Relaxed crystal structures

Ca3Cu2Ge3 (Cmcm), relaxed in r2SCAN:
{"group": "Cmcm", "cell": {"a": 4.313, "b": 10.466, "c": 14.434}, "sites": [["Ca", "4c", 0, 0.1211, 0.25], ["Ca", "8f", 0, 0.4045, 0.11], ["Cu", "8f", 0, 0.2985, 0.5958], ["Ge", "4c", 0, 0.8212, 0.25], ["Ge", "8f", 0, 0.1141, 0.0373]]}

La3Cu2Ge4 (C2/m), relaxed in r2SCAN:
{"group": "C2/m", "cell": {"a": 11.361, "b": 4.254, "c": 8.473, "beta": 99.16}, "sites": [["La", "2a", 0, 0, 0], ["La", "4i", 0.339, 0, 0.3331], ["Cu", "4i", 0.3904, 0, 0.7171], ["Ge", "4i", 0.0622, 0, 0.3859], ["Ge", "4i", 0.2852, 0, 0.9379]]}

La3Cu2Ge4 (P-62m), relaxed in r2SCAN:
{"group": "P-62m", "cell": {"a": 7.28, "c": 4.402}, "sites": [["La", "3g", 0.6709, 0, 0.5], ["Cu", "2c", "1/3", "2/3", 0], ["Ge", "1a", 0, 0, 0], ["Ge", "3f", 0.3455, 0, 0]]}

Hf2CoCuGe2 (P21/m), relaxed in r2SCAN:
{"group": "P2_1/m", "cell": {"a": 6.52, "b": 3.885, "c": 7.298, "beta": 88.79}, "sites": [["Hf", "2e", 0.0127, 0.25, 0.7028], ["Hf", "2e", 0.5178, 0.25, 0.8181], ["Co", "2e", 0.1363, 0.25, 0.0637], ["Cu", "2e", 0.6491, 0.25, 0.4343], ["Ge", "2e", 0.7706, 0.25, 0.1059], ["Ge", "2e", 0.2628, 0.25, 0.3821]]}

Cu5Ge (P-62m), relaxed in r2SCAN:
{"group": "P-62m", "cell": {"a": 4.462, "c": 4.179}, "sites": [["Ge", "1a", 0, 0, 0], ["Cu", "2c", "1/3", "2/3", 0], ["Cu", "3g", 0.3337, 0, 0.5]]}
